Relaxed structures from a DFT study of CF2 adsorbed on GaN(0001), with NH2 on three in four of the top Ga atoms and NH3 on the rest

They can include metastable forms and reference structures, such as a clean host or a free molecule. Learned potentials proposed many of the starting structures, and made any amorphous part.

A slab (CF2Ga48H36N60), relaxed in r2SCAN+rVV10 with the first 57 atoms held:
147
Lattice="11.0056 0 0 -5.5028 9.5311 0 0 0 29" pbc="T T F"
H 1.828 0.011 5
H -0.904 1.588 5
H 1.828 3.165 5
H 7.331 3.188 5
H 4.598 4.766 5
H 7.33 6.342 5
H 1.827 6.365 5
H -0.904 7.942 5
H 1.828 9.52 5
N 7.339 0.003 6.02
N 4.586 1.588 5.954
N 10.085 1.588 6.02
N 1.836 3.18 6.02
N 7.339 3.174 6.02
N -0.917 4.766 5.954
N 4.582 4.766 6.02
N -3.667 6.357 6.02
N 1.836 6.351 6.02
N -0.921 7.942 6.02
N 4.586 7.943 5.954
N -3.667 9.528 6.02
Ga 3.708 0.068 6.603
Ga 0.917 1.588 6.64
Ga 6.341 1.589 6.604
Ga 3.708 3.109 6.603
Ga -1.795 3.245 6.604
Ga 0.839 4.766 6.603
Ga 6.42 4.766 6.64
Ga -1.795 6.286 6.603
Ga 3.708 6.422 6.603
Ga 0.917 7.943 6.64
Ga 6.342 7.943 6.603
Ga 3.708 9.463 6.604
N 3.668 0 8.56
N 9.171 0 8.56
N 0.917 1.589 8.56
N 6.42 1.589 8.56
N -1.834 3.177 8.56
N 3.668 3.177 8.56
N 0.917 4.766 8.56
N 6.42 4.766 8.56
N -1.834 6.354 8.56
N 3.668 6.354 8.56
N -4.586 7.943 8.56
N 0.917 7.943 8.56
Ga 1.834 0 9.198
Ga 7.337 0 9.198
Ga -0.917 1.589 9.198
Ga 4.586 1.589 9.198
Ga 1.834 3.177 9.198
Ga 7.337 3.177 9.198
Ga -0.917 4.766 9.198
Ga 4.586 4.766 9.198
Ga -3.668 6.354 9.198
Ga 1.834 6.354 9.198
Ga -0.917 7.943 9.198
Ga 4.586 7.943 9.198
N 1.833 0.005 11.146
N -0.915 1.592 11.139
N 4.589 1.593 11.145
N 1.832 3.178 11.143
N 7.341 3.185 11.137
N -0.917 4.766 11.145
N 4.59 4.761 11.139
N 7.337 6.349 11.139
N 1.828 6.353 11.141
N -0.914 7.939 11.141
N 4.583 7.939 11.142
N 1.83 9.528 11.135
Ga 3.679 -0.001 11.769
Ga 9.167 0.005 11.774
Ga 0.912 1.597 11.791
Ga 6.433 1.596 11.782
Ga -1.833 3.18 11.802
Ga 3.665 3.181 11.791
Ga 0.912 4.765 11.803
Ga 6.422 4.764 11.804
Ga -1.835 6.35 11.8
Ga 3.662 6.343 11.778
Ga 0.919 7.942 11.797
Ga 6.421 7.934 11.769
N 3.678 0.002 13.724
N 9.165 0 13.71
N 0.913 1.592 13.744
N 6.436 1.599 13.719
N -1.829 3.171 13.737
N 3.659 3.177 13.742
N 0.918 4.759 13.748
N 6.42 4.771 13.739
N 3.662 6.339 13.718
N -1.841 6.356 13.739
N 0.917 7.943 13.736
N 6.415 7.944 13.722
Ga 1.833 0.002 14.275
Ga 4.604 1.594 14.293
Ga 4.567 7.939 14.274
Ga 7.334 0.001 14.389
Ga 10.073 1.583 14.398
Ga 1.817 3.179 14.402
Ga 7.353 3.195 14.412
Ga -0.919 4.759 14.421
Ga 4.595 4.766 14.396
Ga 1.83 6.353 14.391
Ga 7.334 6.35 14.411
Ga -0.912 7.927 14.379
N 7.229 0.071 16.297
N 10.015 1.471 16.304
N 4.839 1.581 16.292
N 2.187 3.066 16.287
N 7.452 3.374 16.295
N -0.839 4.621 16.294
N 4.676 4.634 16.305
N 7.157 6.433 16.319
N 1.951 6.484 16.297
N 4.486 7.884 16.272
N -1.071 8.045 16.295
N -3.508 9.399 16.27
H 3.168 3.286 16.43
H -2.568 8.917 16.429
H 5.742 1.066 16.483
H 3.606 7.364 16.5
H 8.033 0.611 16.623
H -1.068 2.441 16.615
H 4.918 2.568 16.574
H 5.464 5.184 16.635
H 7.356 5.48 16.634
H 5.31 7.365 16.614
H 1.989 0.774 16.739
H -0.097 1.179 16.688
H 6.553 3.471 16.748
H -1.753 4.61 16.735
H 1.992 5.574 16.746
H 1.107 6.91 16.666
H -3.092 6.974 16.724
H -1.075 7.113 16.7
H -0.296 8.549 16.718
H 1.868 8.677 16.689
H -4.201 8.804 16.712
H 4.417 8.824 16.668
H 4.099 1.166 16.845
H 7.935 2.617 16.764
H 3.877 5.044 16.776
H -0.215 5.249 16.781
H 0.471 3.207 17.448
C 1.549 3.118 17.489
F 1.84 1.958 18.288
F 2.033 4.14 18.305

A slab (CF2Ga48H36N60), relaxed in r2SCAN+rVV10 with the first 57 atoms held:
147
Lattice="11.0056 0 0 -5.5028 9.5311 0 0 0 29" pbc="T T F"
H 1.828 0.011 5
H -0.904 1.588 5
H 1.828 3.165 5
H 7.331 3.188 5
H 4.598 4.766 5
H 7.33 6.342 5
H 1.827 6.365 5
H -0.904 7.942 5
H 1.828 9.52 5
N 7.339 0.003 6.02
N 4.586 1.588 5.954
N 10.085 1.588 6.02
N 1.836 3.18 6.02
N 7.339 3.174 6.02
N -0.917 4.766 5.954
N 4.582 4.766 6.02
N -3.667 6.357 6.02
N 1.836 6.351 6.02
N -0.921 7.942 6.02
N 4.586 7.943 5.954
N -3.667 9.528 6.02
Ga 3.708 0.068 6.603
Ga 0.917 1.588 6.64
Ga 6.341 1.589 6.604
Ga 3.708 3.109 6.603
Ga -1.795 3.245 6.604
Ga 0.839 4.766 6.603
Ga 6.42 4.766 6.64
Ga -1.795 6.286 6.603
Ga 3.708 6.422 6.603
Ga 0.917 7.943 6.64
Ga 6.342 7.943 6.603
Ga 3.708 9.463 6.604
N 3.668 0 8.56
N 9.171 0 8.56
N 0.917 1.589 8.56
N 6.42 1.589 8.56
N -1.834 3.177 8.56
N 3.668 3.177 8.56
N 0.917 4.766 8.56
N 6.42 4.766 8.56
N -1.834 6.354 8.56
N 3.668 6.354 8.56
N -4.586 7.943 8.56
N 0.917 7.943 8.56
Ga 1.834 0 9.198
Ga 7.337 0 9.198
Ga -0.917 1.589 9.198
Ga 4.586 1.589 9.198
Ga 1.834 3.177 9.198
Ga 7.337 3.177 9.198
Ga -0.917 4.766 9.198
Ga 4.586 4.766 9.198
Ga -3.668 6.354 9.198
Ga 1.834 6.354 9.198
Ga -0.917 7.943 9.198
Ga 4.586 7.943 9.198
N 1.838 0.006 11.143
N -0.913 1.591 11.14
N 4.581 1.59 11.145
N 1.824 3.176 11.137
N 7.34 3.181 11.138
N -0.919 4.766 11.149
N 4.591 4.765 11.133
N -3.665 6.349 11.143
N 1.83 6.354 11.136
N -0.916 7.941 11.147
N 4.59 7.944 11.14
N 1.831 9.528 11.141
Ga 3.669 -0.001 11.788
Ga 9.173 0.006 11.776
Ga 0.915 1.591 11.808
Ga 6.421 1.596 11.775
Ga -1.832 3.175 11.804
Ga 3.656 3.187 11.775
Ga 0.914 4.765 11.802
Ga 6.42 4.762 11.797
Ga -1.833 6.349 11.798
Ga 3.667 6.35 11.77
Ga -4.576 7.943 11.778
Ga 0.919 7.937 11.789
N 0.917 1.583 13.747
N 6.418 1.597 13.717
N 3.651 3.192 13.709
N 9.172 3.167 13.744
N 0.92 4.77 13.738
N 6.419 4.76 13.733
N 3.667 6.352 13.703
N -4.573 7.944 13.719
N 0.918 7.937 13.736
N 3.667 9.527 13.72
N -1.833 6.358 13.759
N -1.821 9.527 13.753
Ga 7.34 0.005 14.343
Ga 4.584 1.621 14.287
Ga -0.904 7.925 14.343
Ga 4.59 7.933 14.278
Ga 1.83 0.003 14.397
Ga 10.091 1.578 14.418
Ga 1.818 3.179 14.408
Ga 7.348 3.181 14.399
Ga -0.909 4.756 14.421
Ga 4.585 4.77 14.377
Ga 1.841 6.346 14.395
Ga 7.327 6.347 14.386
N 7.082 0.086 16.243
N 1.958 0.055 16.311
N 10.13 1.339 16.313
N 4.497 1.849 16.283
N 7.312 3.007 16.303
N 1.666 3.172 16.304
N 4.549 4.67 16.289
N -0.814 4.875 16.297
N 7.161 6.328 16.289
N 1.998 6.405 16.302
N 4.64 7.896 16.268
N -0.803 8.389 16.375
H 0.166 8.974 16.358
H 7.187 1.083 16.491
H 4.469 2.892 16.459
H 5.502 7.386 16.535
H -1.588 9.04 16.51
H 3.632 1.415 16.621
H 3.719 5.178 16.6
H 7.245 5.358 16.581
H 3.823 7.382 16.619
H 4.671 8.876 16.596
H 1.092 0.474 16.652
H 9.199 1.454 16.701
H -0.316 2.083 16.726
H 1.847 2.252 16.689
H 8.175 3.305 16.742
H -0.184 4.156 16.654
H 5.321 5.211 16.668
H 1.394 5.686 16.691
H 1.614 7.268 16.667
H -3.574 8.655 16.717
H 5.292 1.459 16.781
H 6.543 3.47 16.774
H 2.326 3.787 16.767
H -1.698 4.822 16.785
H -3.089 6.79 16.778
H 2.226 9.107 16.833
H -0.422 6.557 17.372
C -0.717 7.588 17.568
F -1.935 7.588 18.201
F 0.146 8.182 18.453

A slab (CF2Ga48H36N60), relaxed in r2SCAN+rVV10 with the first 57 atoms held:
147
Lattice="11.0056 0 0 -5.5028 9.5311 0 0 0 29" pbc="T T F"
H 1.828 0.011 5
H -0.904 1.588 5
H 1.828 3.165 5
H 7.331 3.188 5
H 4.598 4.766 5
H 7.33 6.342 5
H 1.827 6.365 5
H -0.904 7.942 5
H 1.828 9.52 5
N 7.339 0.003 6.02
N 4.586 1.588 5.954
N 10.085 1.588 6.02
N 1.836 3.18 6.02
N 7.339 3.174 6.02
N -0.917 4.766 5.954
N 4.582 4.766 6.02
N -3.667 6.357 6.02
N 1.836 6.351 6.02
N -0.921 7.942 6.02
N 4.586 7.943 5.954
N -3.667 9.528 6.02
Ga 3.708 0.068 6.603
Ga 0.917 1.588 6.64
Ga 6.341 1.589 6.604
Ga 3.708 3.109 6.603
Ga -1.795 3.245 6.604
Ga 0.839 4.766 6.603
Ga 6.42 4.766 6.64
Ga -1.795 6.286 6.603
Ga 3.708 6.422 6.603
Ga 0.917 7.943 6.64
Ga 6.342 7.943 6.603
Ga 3.708 9.463 6.604
N 3.668 0 8.56
N 9.171 0 8.56
N 0.917 1.589 8.56
N 6.42 1.589 8.56
N -1.834 3.177 8.56
N 3.668 3.177 8.56
N 0.917 4.766 8.56
N 6.42 4.766 8.56
N -1.834 6.354 8.56
N 3.668 6.354 8.56
N -4.586 7.943 8.56
N 0.917 7.943 8.56
Ga 1.834 0 9.198
Ga 7.337 0 9.198
Ga -0.917 1.589 9.198
Ga 4.586 1.589 9.198
Ga 1.834 3.177 9.198
Ga 7.337 3.177 9.198
Ga -0.917 4.766 9.198
Ga 4.586 4.766 9.198
Ga -3.668 6.354 9.198
Ga 1.834 6.354 9.198
Ga -0.917 7.943 9.198
Ga 4.586 7.943 9.198
N 1.83 0.002 11.139
N -0.913 1.581 11.137
N 4.583 1.593 11.142
N 1.828 3.176 11.139
N 7.336 3.182 11.135
N -0.915 4.76 11.145
N 4.587 4.772 11.141
N 1.836 6.356 11.143
N 7.332 6.353 11.141
N -0.913 7.941 11.146
N 4.586 7.943 11.145
N 1.835 9.527 11.139
Ga 3.661 0.004 11.77
Ga 0.915 1.587 11.804
Ga 6.426 1.59 11.774
Ga 3.661 3.188 11.778
Ga 9.171 3.162 11.781
Ga 0.922 4.767 11.791
Ga 6.418 4.765 11.797
Ga -1.84 6.346 11.769
Ga 3.671 6.359 11.802
Ga 0.927 7.943 11.791
Ga 6.416 7.945 11.799
Ga 3.671 9.529 11.802
N 3.671 0.004 13.722
N 0.921 1.585 13.739
N 6.423 1.594 13.71
N 3.659 3.19 13.718
N 9.172 3.159 13.718
N 0.921 4.774 13.742
N 6.42 4.766 13.736
N -1.837 6.345 13.724
N 3.662 6.357 13.748
N -4.581 7.947 13.738
N 0.921 7.945 13.744
N 3.66 9.53 13.737
Ga 4.592 1.607 14.275
Ga -0.922 4.747 14.293
Ga -0.916 7.943 14.276
Ga 1.832 0.004 14.411
Ga 7.339 0.016 14.399
Ga 10.095 1.566 14.412
Ga 1.829 3.169 14.396
Ga 7.339 3.18 14.389
Ga 4.586 4.771 14.391
Ga 1.844 6.368 14.402
Ga 7.321 6.358 14.379
Ga 4.58 7.947 14.421
N 1.99 0.116 16.319
N 7.265 0.124 16.305
N 10.199 1.394 16.296
N 4.585 1.705 16.272
N 1.675 3.165 16.305
N 7.451 3.237 16.297
N -1.05 4.552 16.291
N 4.638 4.602 16.297
N 1.56 6.103 16.286
N -3.504 6.436 16.294
N -1.116 7.872 16.27
N 4.422 7.95 16.294
H 1.262 5.143 16.43
H -2.003 7.298 16.428
H 4.576 2.727 16.501
H -1.948 4.028 16.483
H 1.066 0.423 16.634
H 3.723 1.252 16.615
H 1.756 2.207 16.635
H 7.512 2.271 16.624
H -0.236 3.989 16.574
H 2.645 9.248 16.621
H 5.434 1.292 16.667
H -0.267 2.122 16.745
H 6.579 3.58 16.687
H 3.829 5.023 16.743
H 5.428 5.122 16.666
H 7.55 5.513 16.718
H 6.697 6.907 16.699
H -0.331 7.427 16.746
H -3.425 8.722 16.725
H -1.29 8.771 16.71
H 4.866 8.751 16.732
H 1.07 9.019 16.688
H 9.302 1.364 16.764
H 2.432 3.65 16.775
H -1.037 5.401 16.844
H 4.657 7.098 16.784
H 2.544 7.519 17.444
C 1.923 6.633 17.486
F 2.559 5.703 18.309
F 0.772 6.971 18.282

A slab (CF2Ga48H36N60), relaxed in r2SCAN+rVV10 with the first 57 atoms held:
147
Lattice="11.0056 0 0 -5.5028 9.5311 0 0 0 29" pbc="T T F"
H 1.828 0.011 5
H -0.904 1.588 5
H 1.828 3.165 5
H 7.331 3.188 5
H 4.598 4.766 5
H 7.33 6.342 5
H 1.827 6.365 5
H -0.904 7.942 5
H 1.828 9.52 5
N 7.339 0.003 6.02
N 4.586 1.588 5.954
N 10.085 1.588 6.02
N 1.836 3.18 6.02
N 7.339 3.174 6.02
N -0.917 4.766 5.954
N 4.582 4.766 6.02
N -3.667 6.357 6.02
N 1.836 6.351 6.02
N -0.921 7.942 6.02
N 4.586 7.943 5.954
N -3.667 9.528 6.02
Ga 3.708 0.068 6.603
Ga 0.917 1.588 6.64
Ga 6.341 1.589 6.604
Ga 3.708 3.109 6.603
Ga -1.795 3.245 6.604
Ga 0.839 4.766 6.603
Ga 6.42 4.766 6.64
Ga -1.795 6.286 6.603
Ga 3.708 6.422 6.603
Ga 0.917 7.943 6.64
Ga 6.342 7.943 6.603
Ga 3.708 9.463 6.604
N 3.668 0 8.56
N 9.171 0 8.56
N 0.917 1.589 8.56
N 6.42 1.589 8.56
N -1.834 3.177 8.56
N 3.668 3.177 8.56
N 0.917 4.766 8.56
N 6.42 4.766 8.56
N -1.834 6.354 8.56
N 3.668 6.354 8.56
N -4.586 7.943 8.56
N 0.917 7.943 8.56
Ga 1.834 0 9.198
Ga 7.337 0 9.198
Ga -0.917 1.589 9.198
Ga 4.586 1.589 9.198
Ga 1.834 3.177 9.198
Ga 7.337 3.177 9.198
Ga -0.917 4.766 9.198
Ga 4.586 4.766 9.198
Ga -3.668 6.354 9.198
Ga 1.834 6.354 9.198
Ga -0.917 7.943 9.198
Ga 4.586 7.943 9.198
N 1.83 0.003 11.14
N -0.911 1.581 11.137
N 4.582 1.591 11.14
N 1.827 3.177 11.143
N 7.335 3.182 11.133
N -0.916 4.762 11.145
N 4.588 4.772 11.143
N 1.835 6.356 11.147
N 7.332 6.355 11.138
N -0.913 7.941 11.141
N 4.586 7.941 11.149
N 1.836 9.528 11.136
Ga 0.916 1.586 11.808
Ga 6.424 1.589 11.771
Ga 3.663 3.185 11.777
Ga 9.169 3.162 11.775
Ga 0.917 4.767 11.788
Ga 6.423 4.768 11.797
Ga -1.842 6.352 11.776
Ga 3.672 6.359 11.798
Ga -4.585 7.945 11.804
Ga 0.921 7.948 11.789
Ga -1.84 9.53 11.776
Ga 3.67 9.529 11.802
N 3.672 0.001 13.72
N 9.166 0.001 13.738
N 0.922 1.591 13.746
N 6.423 1.588 13.703
N 3.66 3.188 13.718
N 9.166 3.155 13.709
N 6.425 4.768 13.733
N -1.842 6.348 13.717
N -4.578 7.949 13.744
N 0.921 7.947 13.736
N 0.913 4.78 13.753
N 3.664 6.354 13.759
Ga 4.591 1.597 14.277
Ga -0.945 4.749 14.287
Ga 1.843 6.374 14.341
Ga -0.924 7.943 14.344
Ga 1.842 0.008 14.418
Ga 7.34 0.011 14.395
Ga 10.095 1.573 14.408
Ga 1.833 3.173 14.396
Ga 7.333 3.174 14.378
Ga 4.596 4.76 14.386
Ga 7.327 6.362 14.399
Ga 4.589 7.955 14.421
N -0.867 7.68 16.243
N 7.213 0.115 16.301
N 2.029 0.163 16.313
N -0.826 1.444 16.303
N 4.598 1.659 16.268
N 7.438 3.194 16.289
N 1.724 3.259 16.311
N -1.099 4.56 16.283
N 4.694 4.625 16.288
N -3.512 6.419 16.303
N 4.437 7.976 16.298
N 1.391 6.229 16.376
H 0.402 6.774 16.359
H 4.609 2.661 16.534
H -1.988 4.013 16.459
H 1.222 5.223 16.511
H -1.783 7.274 16.491
H 3.733 1.195 16.596
H 5.451 1.21 16.621
H 7.416 2.22 16.601
H -0.29 4.029 16.622
H 5.494 5.181 16.582
H 1.104 0.28 16.723
H -0.128 2.067 16.69
H 1.791 2.299 16.652
H 6.583 3.59 16.669
H 2.547 3.696 16.716
H 6.801 7.015 16.74
H -3.112 8.829 16.702
H 1.146 8.888 16.664
H 4.75 8.878 16.657
H 2.634 9.469 16.688
H 9.314 1.694 16.767
H 3.917 5.05 16.778
H -1.161 5.443 16.78
H 7.479 5.522 16.775
H 4.918 7.232 16.785
H -0.749 8.496 16.833
H 2.776 7.483 17.377
C 2.038 6.706 17.571
F 2.657 5.655 18.201
F 1.088 7.146 18.456

A slab (CF2Ga48H36N60), relaxed in r2SCAN+rVV10 with the first 57 atoms held:
147
Lattice="11.0056 0 0 -5.5028 9.5311 0 0 0 29" pbc="T T F"
H 1.828 0.011 5
H -0.904 1.588 5
H 1.828 3.165 5
H 7.331 3.188 5
H 4.598 4.766 5
H 7.33 6.342 5
H 1.827 6.365 5
H -0.904 7.942 5
H 1.828 9.52 5
N 7.339 0.003 6.02
N 4.586 1.588 5.954
N 10.085 1.588 6.02
N 1.836 3.18 6.02
N 7.339 3.174 6.02
N -0.917 4.766 5.954
N 4.582 4.766 6.02
N -3.667 6.357 6.02
N 1.836 6.351 6.02
N -0.921 7.942 6.02
N 4.586 7.943 5.954
N -3.667 9.528 6.02
Ga 3.708 0.068 6.603
Ga 0.917 1.588 6.64
Ga 6.341 1.589 6.604
Ga 3.708 3.109 6.603
Ga -1.795 3.245 6.604
Ga 0.839 4.766 6.603
Ga 6.42 4.766 6.64
Ga -1.795 6.286 6.603
Ga 3.708 6.422 6.603
Ga 0.917 7.943 6.64
Ga 6.342 7.943 6.603
Ga 3.708 9.463 6.604
N 3.668 0 8.56
N 9.171 0 8.56
N 0.917 1.589 8.56
N 6.42 1.589 8.56
N -1.834 3.177 8.56
N 3.668 3.177 8.56
N 0.917 4.766 8.56
N 6.42 4.766 8.56
N -1.834 6.354 8.56
N 3.668 6.354 8.56
N -4.586 7.943 8.56
N 0.917 7.943 8.56
Ga 1.834 0 9.198
Ga 7.337 0 9.198
Ga -0.917 1.589 9.198
Ga 4.586 1.589 9.198
Ga 1.834 3.177 9.198
Ga 7.337 3.177 9.198
Ga -0.917 4.766 9.198
Ga 4.586 4.766 9.198
Ga -3.668 6.354 9.198
Ga 1.834 6.354 9.198
Ga -0.917 7.943 9.198
Ga 4.586 7.943 9.198
N 1.834 0.004 11.145
N -0.912 1.588 11.136
N 4.588 1.586 11.145
N 1.833 3.176 11.146
N 7.339 3.185 11.136
N -0.916 4.769 11.149
N 4.591 4.764 11.137
N 1.828 6.358 11.139
N 7.334 6.354 11.141
N -0.917 7.942 11.143
N 4.586 7.941 11.141
N 1.83 9.527 11.135
Ga 9.167 0.002 11.775
Ga 0.915 1.587 11.798
Ga 6.431 1.592 11.778
Ga 3.673 3.178 11.779
Ga 9.172 3.172 11.783
Ga 0.921 4.771 11.787
Ga 6.421 4.768 11.802
Ga 3.663 6.349 11.779
Ga -1.841 6.358 11.794
Ga -4.585 7.944 11.787
Ga 0.914 7.944 11.805
Ga -1.833 9.527 11.791
N 9.165 0.004 13.708
N 0.917 1.59 13.746
N 6.439 1.599 13.715
N 3.669 3.174 13.727
N 9.176 3.167 13.723
N 0.923 4.77 13.748
N 6.421 4.77 13.738
N 3.66 6.346 13.711
N -1.847 6.354 13.743
N 0.909 7.946 13.739
N -4.59 7.953 13.736
N -1.831 9.528 13.745
Ga 4.608 1.585 14.299
Ga 1.826 3.185 14.337
Ga -0.919 4.758 14.309
Ga 4.568 7.941 14.296
Ga 1.837 0.002 14.394
Ga 10.085 1.579 14.396
Ga 7.344 3.19 14.394
Ga 4.587 4.777 14.393
Ga 1.843 6.372 14.433
Ga 7.317 6.358 14.406
Ga -0.912 7.931 14.407
Ga 1.834 9.529 14.384
H 3.219 3.214 16.244
N 7.226 0.074 16.294
N 1.946 0.167 16.294
N 10.081 1.418 16.294
N 4.841 1.583 16.294
N 2.22 3.009 16.302
N 7.478 3.335 16.299
N 4.652 4.636 16.29
N -0.998 4.784 16.289
N 7.09 6.446 16.297
N 1.919 6.517 16.311
N -0.885 7.765 16.305
N 4.435 7.927 16.274
H 5.726 1.035 16.482
H 2.147 1.974 16.478
H -1.915 4.355 16.537
H 3.525 7.457 16.509
H 4.958 2.558 16.61
H 5.403 5.258 16.59
H -0.933 5.768 16.581
H 1.006 6.869 16.602
H 4.444 8.905 16.601
H 8.077 0.493 16.662
H -0.047 1.702 16.714
H 9.42 2.067 16.713
H 6.636 3.779 16.657
H -3.696 7.36 16.674
H 5.214 7.39 16.661
H -1.783 7.599 16.74
H 1.75 8.653 16.655
H -2.818 9.143 16.707
H 1.104 0.025 16.839
H 4.065 1.178 16.81
H 7.485 2.427 16.751
H -0.276 4.266 16.792
H 3.83 4.963 16.794
H 1.982 5.615 16.832
H -0.396 8.474 16.837
H 7.563 5.749 16.86
C 1.883 3.776 17.567
F 0.636 3.167 17.952
F 2.759 3.155 18.479
